Relaxed structures from a DFT study of gaseous Hf(NH2)2(NMe2); name: diamido(dimethylamido)hafnium

They can include metastable forms and fragments. An ion may have rearranged or come apart. Learned potentials proposed many of the starting structures.

The neutral form of Hf(NH2)2(NMe2) (2 C, 10 H, 1 Hf and 3 N atoms, doublet), relaxed in ωB97X-D3(BJ):
16
pbc="F F F"
Hf 0.033 0.562 1.015
N -1.441 0.253 2.401
H -1.503 0.706 3.305
H -2.236 -0.369 2.316
N 1.564 1.861 1.417
H 2.342 2.091 0.812
H 1.674 2.393 2.271
C -1.079 -1.343 -1.123
N -0.023 -0.421 -0.76
C 0.986 -0.269 -1.788
H -1.821 -1.421 -0.309
H -0.692 -2.363 -1.313
H -1.622 -1.015 -2.031
H 1.492 -1.227 -2.016
H 1.765 0.443 -1.462
H 0.56 0.12 -2.733

The cation of Hf(NH2)2(NMe2) (2 C, 10 H, 1 Hf and 3 N atoms, charge +1, singlet), relaxed in ωB97X-D3(BJ):
16
pbc="F F F"
Hf 0.285 0.181 1.177
N -1.36 0.236 2.305
H -1.494 0.832 3.117
H -2.231 -0.257 2.142
N 1.507 1.747 1.366
H 2.188 2.081 0.691
H 1.499 2.404 2.141
C -1.084 -1.335 -1.059
N 0.064 -0.529 -0.644
C 1.009 -0.238 -1.722
H -1.753 -1.527 -0.202
H -0.757 -2.309 -1.458
H -1.671 -0.816 -1.834
H 1.419 -1.169 -2.146
H 1.855 0.362 -1.344
H 0.524 0.335 -2.53

The anion of Hf(NH2)2(NMe2) (2 C, 10 H, 1 Hf and 3 N atoms, charge -1, singlet), relaxed in ωB97X-D3(BJ):
16
pbc="F F F"
Hf -0.102 0.426 1.185
N -2.011 0.145 1.941
H -2.094 -0.688 2.528
H -2.776 0.772 2.147
N 1.229 1.966 1.572
H 1.12 2.963 1.696
H 2.075 1.659 2.057
C -0.759 -1.365 -1.28
N 0.176 -0.448 -0.674
C 1.314 -0.195 -1.526
H -1.62 -1.535 -0.612
H -0.299 -2.355 -1.492
H -1.159 -0.98 -2.245
H 1.885 -1.123 -1.751
H 2.006 0.513 -1.043
H 1.015 0.246 -2.504
